Relaxed structures from a DFT study of the aqueous cleavage of the Si-O bond of SiH3-OSiH3 (a cluster model of hydrogen silsesquioxane) by water; 3 further explicit waters

They can include metastable forms and fragments. Learned potentials proposed many of the starting structures.

The reactants' complex (14 H, 5 O and 2 Si atoms, singlet), relaxed in B3LYP-D4 in a continuum of water:
21
pbc="F F F"
Si -1.903 -0.733 -1.307
O -1.497 -0.336 0.25
Si -1.324 -1.035 1.742
O 2.019 0.887 1.612
O 0.049 2.186 0.166
O 1.389 1.231 -2.058
O 2.188 -0.888 -0.483
H -3.212 -1.429 -1.315
H -0.864 -1.619 -1.882
H -1.985 0.526 -2.077
H -0.203 -2.004 1.713
H -2.578 -1.734 2.11
H -1.038 0.049 2.707
H 1.293 1.425 1.21
H 0.481 1.947 -0.69
H 1.689 0.621 2.484
H -0.642 1.507 0.266
H 0.835 0.947 -2.801
H 1.664 0.398 -1.602
H 2.124 -0.366 0.355
H 1.514 -1.579 -0.402

The products' complex (14 H, 5 O and 2 Si atoms, singlet), relaxed in B3LYP-D4 in a continuum of water:
21
pbc="F F F"
Si -0.947 -0.737 -2.579
O -0.289 0.526 -1.734
Si 0.259 -1.966 1.468
O 2.211 0.276 -0.885
O -1.566 1.934 0.235
O 0.144 1.635 2.32
O 1.241 -0.632 1.513
H -2.417 -0.618 -2.445
H -0.486 -2.037 -2.032
H -0.575 -0.668 -4.016
H 0.952 -2.972 0.632
H -1.06 -1.634 0.873
H 0.04 -2.515 2.831
H 0.676 0.477 -1.467
H 2.674 1.117 -0.753
H -1.128 1.449 -0.507
H -1.66 2.846 -0.08
H -0.377 1.546 3.132
H -0.518 1.798 1.597
H 0.844 0.217 1.876
H 1.982 -0.043 0.022

An intermediate (14 H, 5 O and 2 Si atoms, singlet), relaxed in B3LYP-D4 in a continuum of water:
21
pbc="F F F"
Si -0.183 -2.774 -1.666
O -0.457 -1.249 -1.16
Si -1.033 -0.627 0.507
O 1.559 2.286 0.195
O 1.04 0.841 -1.826
O -0.112 2.353 2.007
O -1.555 0.199 2.063
H 0.697 -3.525 -0.725
H -1.449 -3.547 -1.796
H 0.483 -2.745 -2.995
H 0.345 -0.847 1.04
H -1.991 -1.76 0.659
H -1.442 0.62 -0.189
H 0.795 2.288 0.974
H 1.331 1.665 -0.613
H 1.866 0.543 -2.239
H 0.51 0.009 -1.641
H 2.389 1.962 0.587
H -0.707 1.524 2.082
H -1.376 -0.321 2.862
H -0.711 3.104 1.873
